Relaxed structures: In0.3125Ga0.6875As0.5625Sb0.4375/AlAs0.9375Sb0.0625 on In0.25Al0.75As(001)

Each layer is strained to the substrate's lattice, and an alloy is one quasirandom cell.

Bulk AlAs0.9375Sb0.0625, strained in its (001) plane (AlAs0.9375Sb0.0625), relaxed in r2SCAN+rVV10:
{"group": "P-4m2", "cell": {"a": 8.161, "c": 11.246}, "sites": [["Al", "4j", 0, 0.25, 0.1246], ["Al", "4j", 0, 0.262, 0.6325], ["Al", "4k", 0.2508, 0.5, 0.3748], ["Al", "4k", 0.2519, 0.5, 0.8773], ["As", "1a", 0, 0, 0], ["As", "1b", 0.5, 0.5, 0], ["As", "1c", 0.5, 0.5, 0.5], ["As", "2g", 0, 0.5, 0.0001], ["As", "2g", 0, 0.5, 0.4994], ["As", "8l", 0.252, 0.2523, 0.2474], ["Sb", "1d", 0, 0, 0.5]]}

A superlattice of the two layers (24 Al, 35 As, 18 Ga, 6 In and 13 Sb atoms), relaxed in r2SCAN:
96
Lattice="8.1614 0 0 0 8.1614 0 0 0 35.4442" pbc="T T T"
Ga 0.128 4.082 0.726
Ga 3.983 4.09 0.662
Ga 3.996 8.159 0.653
Ga 0.112 0.004 0.757
Sb 6.112 4.11 2.141
As 2.101 0.024 2.212
As 2.081 4.073 2.225
Sb 6.09 8.137 2.183
Ga 2.087 6.139 3.601
Ga 2.119 2.04 3.692
Ga 6.096 6.102 3.746
In 5.999 2.068 3.951
Sb 0.036 6.165 5.207
Sb 4.06 6.066 5.32
Sb 0.142 2.01 5.388
As 3.893 2.11 5.432
Ga 3.989 4.023 6.944
In 4.077 0.066 7.047
In 0.101 4.155 7.061
In 8.136 8.101 7.183
Sb 6.005 4.047 8.64
As 2.183 4.161 8.572
As 2.076 8.073 8.676
As 6.065 0.033 8.784
In 2.06 2.062 10.123
Ga 2.161 6.094 10.052
Ga 5.99 6.178 10.178
Ga 6.105 1.986 10.285
Sb 0.053 6.098 11.594
As 4.013 6.129 11.631
As 4.116 2.027 11.723
As 8.134 2.036 11.693
Ga 0.12 0.066 13.135
Ga 4.011 4.1 13.057
Ga 3.987 8.136 13.075
Ga 0.097 3.99 13.153
As 2.077 0.032 14.622
As 2.086 4.039 14.603
Sb 6.103 4.12 14.591
Sb 6.112 8.108 14.568
Ga 2.049 6.112 15.977
Ga 2.122 2.041 16.107
Ga 6.136 6.122 16.19
In 5.977 2.026 16.333
Sb 0.065 6.117 17.693
Sb 4.033 6.118 17.678
Sb 0.12 2.039 17.786
As 3.896 2.035 17.843
Al 4.025 0.056 19.268
Al 4.028 4.019 19.267
Al 0.039 4.1 19.364
Al 0.041 8.138 19.363
As 6.089 0.004 20.662
As 6.089 4.074 20.664
As 2.063 4.092 20.76
As 2.062 8.147 20.762
Al 2.051 2.04 22.123
Al 6.104 2.039 22.075
Al 6.093 6.12 22.075
Al 2.058 6.12 22.153
As 4.09 2.04 23.513
As 8.147 2.04 23.454
As 4.095 6.121 23.533
As 8.139 6.121 23.486
Al 4.086 0.005 24.916
Al 8.152 0.022 24.862
Al 4.086 4.076 24.915
Al 8.152 4.058 24.862
As 2.016 0.022 26.277
As 6.142 0.024 26.284
As 2.016 4.06 26.277
As 6.142 4.058 26.284
Al 1.941 6.122 27.634
Al 6.222 6.121 27.627
Al 2.031 2.041 27.72
Al 6.129 2.042 27.716
As 4.088 2.043 29.122
As 8.154 2.042 29.121
Sb 4.088 6.122 29.125
As 8.155 6.123 29.126
Al 8.15 0.01 30.525
Al 8.151 4.075 30.525
Al 4.097 0.101 30.62
Al 4.095 3.984 30.624
As 2.015 0.023 31.931
As 2.013 4.062 31.937
As 6.153 0.02 31.998
As 6.154 4.066 31.998
Al 2.013 2.04 33.334
Al 2.027 6.127 33.291
Al 6.16 2.044 33.416
Al 6.141 6.124 33.39
As 4.046 2.046 34.712
As 4.033 6.123 34.695
As 0.05 2.036 34.794
As 0.058 6.131 34.765
